Relaxed structures from a DFT study of Al(CH3CH(CH2)CH3)2(acac) adsorbed on Al/Co-terminated CoAl(110)

They can include metastable forms and reference structures, such as a clean host or a free molecule. Learned potentials proposed many of the starting structures, and made any amorphous part.

A slab (Al57C13Co56H25O2), relaxed in rev-vdW-DF2 with the first 56 atoms held:
153
Lattice="13.9062 0 0 -4.6354 11.472 0 0 0 27.5" pbc="T T F"
Al 0 0 6
Al 6.953 0 6
Co 4.635 0.819 6
Co 11.589 0.819 6
Al 2.318 1.639 6
Al 9.271 1.639 6
Co 0 2.458 6
Co 6.953 2.458 6
Al 4.635 3.278 6
Al 11.589 3.278 6
Co 2.318 4.097 6
Co 9.271 4.097 6
Al 0 4.917 6
Al 6.953 4.917 6
Co -2.318 5.736 6
Co 4.635 5.736 6
Al 2.318 6.555 6
Al 9.271 6.555 6
Co 0 7.375 6
Co 6.953 7.375 6
Al -2.318 8.194 6
Al 4.635 8.194 6
Co 2.318 9.014 6
Co 9.271 9.014 6
Al 0 9.833 6
Al 6.953 9.833 6
Co -2.318 10.653 6
Co 4.635 10.653 6
Al 3.477 0 8.007
Al 10.43 0 8.007
Co 1.159 0.819 8.007
Co 8.112 0.819 8.007
Al 5.794 1.639 8.007
Al 12.747 1.639 8.007
Co 3.477 2.458 8.007
Co 10.43 2.458 8.007
Al 1.159 3.278 8.007
Al 8.112 3.278 8.007
Co -1.159 4.097 8.007
Co 5.794 4.097 8.007
Al 3.477 4.917 8.007
Al 10.43 4.917 8.007
Co 1.159 5.736 8.007
Co 8.112 5.736 8.007
Al -1.159 6.555 8.007
Al 5.794 6.555 8.007
Co 3.477 7.375 8.007
Co 10.43 7.375 8.007
Al 1.159 8.194 8.007
Al 8.112 8.194 8.007
Co -1.159 9.014 8.007
Co 5.794 9.014 8.007
Al -3.477 9.833 8.007
Al 3.477 9.833 8.007
Co 1.159 10.653 8.007
Co 8.112 10.653 8.007
Al 0.008 -0.001 10.011
Co 4.644 0.824 10.019
Co 11.598 0.82 9.979
Al 2.301 1.629 9.983
Al 9.272 1.636 10.029
Co -0.004 2.46 9.986
Al 4.623 3.281 10.011
Al 11.588 3.281 10.005
Co 2.301 4.1 9.978
Co 9.257 4.086 10.033
Al -0.006 4.92 10.016
Al 6.959 4.916 10.015
Co 4.631 5.735 9.982
Co 11.587 5.736 9.994
Al 2.308 6.56 10.003
Al 9.276 6.551 10.022
Co -0.001 7.381 9.997
Co 6.967 7.37 9.984
Al -2.313 8.192 10.007
Al 4.638 8.19 9.999
Co 2.306 9.03 9.994
Co 9.282 9.012 9.989
Al 0.01 9.841 10.045
Al 6.969 9.828 9.997
Co -2.312 10.644 9.986
Co 4.634 10.655 9.978
Al 6.961 0.01 10.054
Co 6.957 2.453 10.099
Co 1.173 0.827 11.933
Co 3.365 2.46 11.882
Co 10.465 2.454 11.92
Co -1.174 4.09 11.936
Co 5.771 4.151 11.935
Co 1.154 5.753 11.938
Co 3.461 7.36 11.925
Co 10.453 7.385 11.937
Co -1.173 8.991 11.945
Co 5.835 8.999 11.916
Co 8.138 10.642 11.93
Co 8.116 5.728 11.962
Al 5.776 6.596 12.046
Al 3.547 9.762 12.049
Al 5.864 11.423 12.036
Co 8.242 0.728 12.084
Al 12.775 1.627 12.113
Al 1.115 3.298 12.139
Al 3.436 4.918 12.072
Al 10.436 4.922 12.122
Al -1.156 6.54 12.139
Al 1.161 8.212 12.119
Al 8.139 8.197 12.108
Al -3.468 9.842 12.137
Co 1.251 10.71 12.072
Al -1.167 11.441 12.078
Al 5.659 1.699 12.157
Al 8.094 3.245 12.304
H 5.635 4.451 13.674
C 6.107 0.051 13.939
C 7.591 0.138 13.973
C 8.446 1.309 13.996
O 5.538 1.405 14.031
O 7.889 2.642 14.139
H 7.88 5.655 14.093
H 3.427 10.72 14.419
H 10.452 1.991 14.487
H 10.19 0.242 14.757
C 9.717 1.235 14.815
C 5.509 4.39 14.821
H 5.629 6.55 14.797
H 1.262 9.602 14.917
H -0.232 10.565 14.88
H 4.411 4.371 14.954
C 0.858 10.621 14.997
Al 6.35 2.632 15.175
C 7.599 5.794 15.17
C 6.088 5.704 15.358
H 7.994 6.775 15.475
H 8.132 5.008 15.733
H 9.474 1.441 15.874
H 1.087 11.008 16.005
H 3.944 1.753 16.613
C 5.716 5.911 16.831
H 7.028 0.943 17.031
C 6.709 2.003 17.015
H 4.628 5.835 16.981
H 6.041 6.905 17.174
H 7.595 2.566 17.372
H 6.203 5.159 17.47
H 4.432 0.379 17.629
C 4.282 1.471 17.624
C 5.565 2.202 18.032
H 5.324 3.28 18.067
H 3.461 1.693 18.323
C 5.989 1.782 19.443
H 6.235 0.708 19.466
H 6.882 2.336 19.771
H 5.188 1.96 20.179

A slab (Al57C13Co56H25O2), relaxed in rev-vdW-DF2 with the first 56 atoms held:
153
Lattice="13.9062 0 0 -4.6354 11.472 0 0 0 27.5" pbc="T T F"
Al 0 0 6
Al 6.953 0 6
Co 4.635 0.819 6
Co 11.589 0.819 6
Al 2.318 1.639 6
Al 9.271 1.639 6
Co 0 2.458 6
Co 6.953 2.458 6
Al 4.635 3.278 6
Al 11.589 3.278 6
Co 2.318 4.097 6
Co 9.271 4.097 6
Al 0 4.917 6
Al 6.953 4.917 6
Co -2.318 5.736 6
Co 4.635 5.736 6
Al 2.318 6.555 6
Al 9.271 6.555 6
Co 0 7.375 6
Co 6.953 7.375 6
Al -2.318 8.194 6
Al 4.635 8.194 6
Co 2.318 9.014 6
Co 9.271 9.014 6
Al 0 9.833 6
Al 6.953 9.833 6
Co -2.318 10.653 6
Co 4.635 10.653 6
Al 3.477 0 8.007
Al 10.43 0 8.007
Co 1.159 0.819 8.007
Co 8.112 0.819 8.007
Al 5.794 1.639 8.007
Al 12.747 1.639 8.007
Co 3.477 2.458 8.007
Co 10.43 2.458 8.007
Al 1.159 3.278 8.007
Al 8.112 3.278 8.007
Co -1.159 4.097 8.007
Co 5.794 4.097 8.007
Al 3.477 4.917 8.007
Al 10.43 4.917 8.007
Co 1.159 5.736 8.007
Co 8.112 5.736 8.007
Al -1.159 6.555 8.007
Al 5.794 6.555 8.007
Co 3.477 7.375 8.007
Co 10.43 7.375 8.007
Al 1.159 8.194 8.007
Al 8.112 8.194 8.007
Co -1.159 9.014 8.007
Co 5.794 9.014 8.007
Al -3.477 9.833 8.007
Al 3.477 9.833 8.007
Co 1.159 10.653 8.007
Co 8.112 10.653 8.007
Co 11.582 0.821 9.994
Al 2.316 1.632 10.023
Al 9.26 1.635 10.043
Co -0.01 2.448 9.98
Co 6.947 2.454 10.019
Al 4.632 3.287 10.013
Al 11.584 3.272 10.007
Co 2.312 4.09 9.983
Co 9.278 4.094 9.986
Al -0.011 4.911 10.004
Al 6.972 4.932 9.987
Co 4.644 5.745 9.972
Co 11.585 5.731 9.989
Al 2.32 6.55 9.994
Al 9.274 6.558 10.015
Co -0.005 7.368 9.98
Co 6.961 7.383 9.992
Al -2.322 8.194 10.01
Al 4.648 8.195 10.003
Co 2.317 9.022 9.978
Co 9.273 9.015 9.997
Al 0.002 9.833 10.03
Al 6.955 9.839 10.008
Co -2.303 10.658 10.028
Co 4.626 10.671 9.992
Al 9.269 11.464 10.013
Al 6.942 0 10.056
Co 4.633 0.816 10.099
Co 1.147 0.798 11.933
Co 10.447 2.467 11.945
Co -1.18 4.083 11.932
Co 5.827 4.2 11.879
Co 1.154 5.713 11.922
Co 8.111 5.741 11.937
Co 3.491 7.356 11.917
Co 10.434 7.373 11.938
Co -1.163 8.984 11.925
Co 5.819 9.025 11.932
Co 8.104 10.645 11.942
Co 3.429 2.509 11.966
Al 1.107 3.279 12.048
Al 3.475 4.954 12.044
Al 1.188 8.117 12.034
Al 3.522 9.758 12.049
Al 10.417 0.004 12.12
Co 8.041 0.756 12.072
Al 12.745 1.622 12.125
Al 5.786 1.771 12.142
Al 8.141 3.285 12.077
Al 10.42 4.926 12.136
Al -1.163 6.528 12.109
Al 5.807 6.602 12.142
Al 8.127 8.193 12.145
Al -3.48 9.826 12.137
Co 1.195 10.51 12.085
Al 3.497 0.016 12.321
H 3.049 2.383 13.671
C 7.209 0.812 13.94
O 6.129 1.802 14.015
C 0.589 10.518 14.001
C 1.983 10.919 13.973
O 4.159 0.022 14.157
H 4.248 3.727 14.224
H 2.658 10.169 14.414
H -0.732 8.855 14.474
C 3.514 2.969 14.566
H 1.829 4.321 14.578
H 1.005 8.504 14.725
C 0.231 9.284 14.803
H 8.685 2.089 14.885
H 9.052 0.353 14.986
C 8.241 1.094 15.021
H 0.975 1.974 14.962
Al 4.696 1.488 15.157
C 2.351 3.641 15.291
C 1.32 2.625 15.784
H 0.125 9.561 15.867
H 7.771 1.048 16.021
H 3.561 5.301 16.031
H 0.435 3.13 16.2
C 2.881 4.528 16.422
H 1.744 1.979 16.568
H -1.884 11.246 16.727
H 2.052 5.033 16.941
H 5.829 0.133 17.023
C 5.215 1.057 17.013
H 3.436 3.935 17.167
H 5.904 1.86 17.343
C -1.46 11.193 17.743
H -0.898 10.247 17.817
H 3.471 1.825 18.033
C 4.09 0.908 18.056
H -2.298 11.134 18.455
C 4.655 0.78 19.475
H 0.651 11.352 19.556
H 5.277 1.65 19.735
H 3.853 0.698 20.225

A slab (Al57C13Co56H25O2), relaxed in rev-vdW-DF2 with the first 56 atoms held:
153
Lattice="13.9062 0 0 -4.6354 11.472 0 0 0 27.5" pbc="T T F"
Al 0 0 6
Al 6.953 0 6
Co 4.635 0.819 6
Co 11.589 0.819 6
Al 2.318 1.639 6
Al 9.271 1.639 6
Co 0 2.458 6
Co 6.953 2.458 6
Al 4.635 3.278 6
Al 11.589 3.278 6
Co 2.318 4.097 6
Co 9.271 4.097 6
Al 0 4.917 6
Al 6.953 4.917 6
Co -2.318 5.736 6
Co 4.635 5.736 6
Al 2.318 6.555 6
Al 9.271 6.555 6
Co 0 7.375 6
Co 6.953 7.375 6
Al -2.318 8.194 6
Al 4.635 8.194 6
Co 2.318 9.014 6
Co 9.271 9.014 6
Al 0 9.833 6
Al 6.953 9.833 6
Co -2.318 10.653 6
Co 4.635 10.653 6
Al 3.477 0 8.007
Al 10.43 0 8.007
Co 1.159 0.819 8.007
Co 8.112 0.819 8.007
Al 5.794 1.639 8.007
Al 12.747 1.639 8.007
Co 3.477 2.458 8.007
Co 10.43 2.458 8.007
Al 1.159 3.278 8.007
Al 8.112 3.278 8.007
Co -1.159 4.097 8.007
Co 5.794 4.097 8.007
Al 3.477 4.917 8.007
Al 10.43 4.917 8.007
Co 1.159 5.736 8.007
Co 8.112 5.736 8.007
Al -1.159 6.555 8.007
Al 5.794 6.555 8.007
Co 3.477 7.375 8.007
Co 10.43 7.375 8.007
Al 1.159 8.194 8.007
Al 8.112 8.194 8.007
Co -1.159 9.014 8.007
Co 5.794 9.014 8.007
Al -3.477 9.833 8.007
Al 3.477 9.833 8.007
Co 1.159 10.653 8.007
Co 8.112 10.653 8.007
Al 6.949 0.004 9.992
Co 4.628 0.812 9.975
Co 11.594 0.824 9.988
Al 2.302 1.625 9.985
Al 9.284 1.642 10.001
Co -0.006 2.461 9.985
Co 6.958 2.463 9.985
Al 4.644 3.27 10.025
Al 11.595 3.283 10.002
Co 2.327 4.101 10.019
Co 9.28 4.109 9.98
Al 0.01 4.919 10.041
Al 6.953 4.922 10.024
Co -2.312 5.736 9.991
Al 9.27 6.563 10.021
Co 0.008 7.356 9.99
Co 6.938 7.367 10.032
Al -2.319 8.19 10.005
Al 4.633 8.196 10.031
Co 2.317 9.006 9.975
Co 9.269 9.012 9.996
Al -0.013 9.834 10.004
Al 6.958 9.834 10.007
Co -2.326 10.645 9.992
Co 4.641 10.658 9.977
Al 9.268 11.47 10.016
Co 4.635 5.742 10.103
Al 2.328 6.556 10.051
Co 1.167 0.819 11.935
Co 8.11 0.835 11.912
Co 3.443 2.349 11.888
Co 10.457 2.476 11.925
Co -1.178 4.085 11.943
Co 10.446 7.39 11.94
Co -1.19 9 11.931
Co 5.802 9.05 11.921
Co 1.148 10.674 11.916
Co 8.103 10.654 11.939
Al 8.169 3.262 12.031
Co 5.858 4.059 11.982
Co 8.113 5.748 11.955
Al 1.105 8.273 12.046
Al 3.451 9.908 12.036
Al 10.431 0.032 12.107
Al 5.785 1.607 12.071
Al 12.761 1.627 12.137
Al 1.128 3.272 12.073
Al 3.49 4.771 12.138
Al 10.438 4.937 12.111
Co 1.229 5.798 12.061
Al -1.145 6.549 12.116
Co 3.423 7.525 12.078
Al 8.118 8.203 12.13
Al -3.493 9.841 12.147
Al -1.169 11.421 12.148
Al 5.76 6.555 12.316
H 6.347 3.733 13.756
C 2.044 5.727 13.926
O 3.128 4.738 13.999
C 2.622 7.096 13.962
C 4.01 7.518 13.996
O 5.083 6.553 14.135
H 8.202 5.29 14.354
H 1.938 7.836 14.405
H 5.313 9.179 14.516
H 8.648 2.641 14.66
C 5.962 3.711 14.843
C 4.353 8.735 14.829
H 3.573 9.512 14.766
H 0.576 4.437 14.868
H 0.179 6.169 14.933
H 5.566 2.686 14.96
C 1.001 5.442 14.994
Al 4.566 5.073 15.122
C 7.914 5.235 15.429
H 7.27 6.106 15.63
C 8.192 2.733 15.662
C 7.213 3.908 15.727
H 7.685 1.779 15.875
H 4.452 8.43 15.887
H 8.84 5.348 16.014
H 1.454 5.512 15.999
H 9.016 2.859 16.383
H 3.031 3.006 16.43
H 6.842 3.963 16.771
C 4.133 5.524 16.997
H 3.222 6.145 17.091
H 4.953 6.167 17.375
C 2.895 3.341 17.472
H 1.91 3.83 17.535
H 4.958 3.733 17.881
C 4.005 4.295 17.925
H 2.86 2.443 18.107
C 3.788 4.708 19.384
H 2.842 5.266 19.486
H 4.6 5.361 19.737
H 3.737 3.834 20.051

A slab (Al57C13Co56H25O2), relaxed in rev-vdW-DF2 with the first 56 atoms held:
153
Lattice="13.9062 0 0 -4.6354 11.472 0 0 0 27.5" pbc="T T F"
Al 0 0 6
Al 6.953 0 6
Co 4.635 0.819 6
Co 11.589 0.819 6
Al 2.318 1.639 6
Al 9.271 1.639 6
Co 0 2.458 6
Co 6.953 2.458 6
Al 4.635 3.278 6
Al 11.589 3.278 6
Co 2.318 4.097 6
Co 9.271 4.097 6
Al 0 4.917 6
Al 6.953 4.917 6
Co -2.318 5.736 6
Co 4.635 5.736 6
Al 2.318 6.555 6
Al 9.271 6.555 6
Co 0 7.375 6
Co 6.953 7.375 6
Al -2.318 8.194 6
Al 4.635 8.194 6
Co 2.318 9.014 6
Co 9.271 9.014 6
Al 0 9.833 6
Al 6.953 9.833 6
Co -2.318 10.653 6
Co 4.635 10.653 6
Al 3.477 0 8.007
Al 10.43 0 8.007
Co 1.159 0.819 8.007
Co 8.112 0.819 8.007
Al 5.794 1.639 8.007
Al 12.747 1.639 8.007
Co 3.477 2.458 8.007
Co 10.43 2.458 8.007
Al 1.159 3.278 8.007
Al 8.112 3.278 8.007
Co -1.159 4.097 8.007
Co 5.794 4.097 8.007
Al 3.477 4.917 8.007
Al 10.43 4.917 8.007
Co 1.159 5.736 8.007
Co 8.112 5.736 8.007
Al -1.159 6.555 8.007
Al 5.794 6.555 8.007
Co 3.477 7.375 8.007
Co 10.43 7.375 8.007
Al 1.159 8.194 8.007
Al 8.112 8.194 8.007
Co -1.159 9.014 8.007
Co 5.794 9.014 8.007
Al -3.477 9.833 8.007
Al 3.477 9.833 8.007
Co 1.159 10.653 8.007
Co 8.112 10.653 8.007
Co 4.643 0.824 10.019
Co 11.597 0.82 9.979
Al 2.3 1.629 9.985
Al 9.27 1.637 10.03
Co -0.005 2.459 9.986
Al 4.623 3.282 10.012
Al 11.586 3.281 10.007
Co 2.3 4.1 9.977
Co 9.259 4.085 10.027
Al -0.007 4.92 10.016
Al 6.958 4.916 10.019
Co 4.634 5.735 9.984
Co 11.586 5.735 9.996
Al 2.309 6.562 10.004
Al 9.278 6.553 10.012
Co -0.001 7.381 9.998
Co 6.965 7.374 9.978
Al -2.315 8.191 10.011
Al 4.64 8.191 9.999
Co 2.307 9.031 9.993
Co 9.28 9.012 9.991
Al 0.01 9.841 10.044
Al 6.968 9.827 9.998
Co -2.313 10.644 9.987
Co 4.634 10.657 9.978
Al -4.628 11.47 10.01
Al 6.96 0.011 10.055
Co 6.956 2.457 10.099
Co 1.169 0.823 11.935
Co 3.366 2.462 11.879
Co 10.459 2.454 11.923
Co -1.175 4.092 11.936
Co 8.131 5.741 11.931
Co 1.149 5.752 11.939
Co 3.469 7.364 11.924
Co 10.44 7.377 11.939
Co -1.169 8.993 11.945
Co 5.832 9 11.917
Co 8.137 10.641 11.929
Co 5.761 4.156 11.953
Al 3.546 9.768 12.049
Al 5.862 11.424 12.036
Co 8.238 0.737 12.087
Al 12.77 1.628 12.111
Al 1.113 3.296 12.137
Al 3.431 4.927 12.059
Al 10.428 4.92 12.137
Al -1.162 6.542 12.139
Al 5.794 6.594 12.054
Al 1.165 8.209 12.121
Al 8.134 8.191 12.13
Al -3.47 9.836 12.137
Co 1.249 10.704 12.071
Al -1.168 11.442 12.077
Al 5.665 1.695 12.15
Al 8.089 3.266 12.313
H 5.991 4.418 13.656
C 6.106 0.039 13.94
C 7.59 0.14 13.976
C 8.433 1.321 14
O 5.528 1.387 14.026
O 7.864 2.65 14.142
H 4.322 4.013 14.389
H 3.435 10.727 14.421
H 10.438 2.017 14.477
C 5.365 4.288 14.631
H 5.141 6.44 14.6
H 10.187 0.267 14.755
C 9.709 1.258 14.813
H 7.577 5.892 14.942
H 1.281 9.6 14.946
H -0.229 10.535 14.87
C 0.859 10.614 15.004
Al 6.315 2.629 15.165
C 5.439 5.647 15.326
C 6.864 5.959 15.784
H 9.473 1.468 15.872
H 1.063 11.02 16.01
H 3.401 5.567 16.101
H 6.938 6.976 16.2
C 4.426 5.729 16.471
H 7.191 5.248 16.562
H 3.931 2.171 16.697
H 6.984 0.96 16.999
C 6.721 2.036 17.006
H 4.463 6.718 16.95
H 4.633 4.971 17.242
H 7.652 2.55 17.315
H 4.305 0.644 17.528
C 4.271 1.739 17.654
C 5.64 2.282 18.076
H 5.538 3.376 18.204
H 3.501 1.962 18.408
H 6.155 0.608 19.369
C 6.049 1.704 19.434
H 7.016 2.113 19.764
H 5.302 1.924 20.212
